Relaxed structures from a DFT study of a free-standing (010) film of 6 cation layers cut from monoclinic (P21/c) HfO2; at +1.5% biaxial strain, bare

They can include metastable forms, forms that only their symmetry keeps from distorting, and reference structures, such as a clean host or a free molecule. Many lattices were held, and may come from another functional. Learned potentials proposed many of the starting structures, and made any amorphous part.

A bulk crystal (HfO2), relaxed in r2SCAN+rVV10 with the lattice of the film's plane held:
{"group": "P2_1/c", "cell": {"a": 5.163, "b": 5.118, "c": 5.328, "beta": 99.3}, "sites": [["Hf", "4e", 0.2753, 0.5407, 0.7076], ["O", "4e", 0.066, 0.676, 0.3528], ["O", "4e", 0.4498, 0.2438, 0.477]]}

A film (12 Hf and 24 O atoms), relaxed in r2SCAN+rVV10:
36
Lattice="5.1631 0 0 0.8613 5.2576 0 0 0 28.5" pbc="T T F"
O 2.555 0.008 6.987
O 5.577 2.614 6.986
Hf 1.499 1.324 8.021
Hf 4.495 3.934 8.016
O 5.153 0.011 8.78
O 2.99 2.622 8.801
O 5.567 2.72 9.576
O 3.488 5.228 9.555
Hf 4.073 1.269 10.369
Hf 1.888 4.003 10.367
O 0.615 0.601 11.28
O 3.214 2.797 11.478
O 3.216 0.291 12.019
O 0.857 3.413 12.04
Hf 1.714 1.62 12.77
Hf 4.385 3.87 13.191
O 5.131 1.909 13.83
O 2.747 2.847 14.157
O 2.316 0.218 14.343
O 5.561 4.538 14.67
Hf 3.954 1.241 15.309
Hf 2.144 4.249 15.73
O 0.426 0.785 16.46
O 3.648 2.92 16.481
O 2.784 0.169 17.022
O 1.046 3.231 17.22
Hf 1.458 1.375 18.133
Hf 4.504 3.899 18.131
O 5.137 0.092 18.923
O 3.058 2.601 18.945
O 5.584 2.641 19.72
O 3.422 5.252 19.699
Hf 4.066 1.307 20.484
Hf 1.93 3.955 20.479
O 2.988 2.64 21.513
O 6.01 5.246 21.514

A film (12 Hf and 24 O atoms), relaxed in r2SCAN+rVV10:
36
Lattice="5.1631 0 0 0.8613 5.2576 0 0 0 28.7" pbc="T T F"
O 2.706 0.295 7.016
O 0.519 2.884 7.042
Hf 1.622 1.583 8.056
Hf 4.625 4.225 8.059
O 0.097 0.29 8.742
O 3.114 2.919 8.875
O 2.698 0.264 9.605
O 0.534 2.938 9.648
Hf 4.23 1.544 10.199
Hf 2.086 4.156 10.697
O 0.36 0.637 11.413
O 3.143 2.487 11.63
O 3.443 5.001 12.096
O 0.847 3.356 12.207
Hf 1.651 1.477 12.905
Hf 4.357 3.704 13.371
O 5.064 1.749 13.951
O 2.696 2.719 14.318
O 2.335 0.132 14.53
O 5.541 4.417 14.836
Hf 3.925 1.13 15.497
Hf 2.127 4.146 15.881
O 0.42 0.681 16.622
O 3.638 2.829 16.638
O 2.781 0.076 17.199
O 1.037 3.129 17.386
Hf 1.446 1.274 18.301
Hf 4.495 3.798 18.298
O 3.05 2.498 19.109
O 5.988 5.249 19.092
O 5.575 2.541 19.888
O 3.412 5.151 19.872
Hf 1.92 3.855 20.648
Hf 4.055 1.206 20.652
O 2.978 2.539 21.681
O 6 5.146 21.684
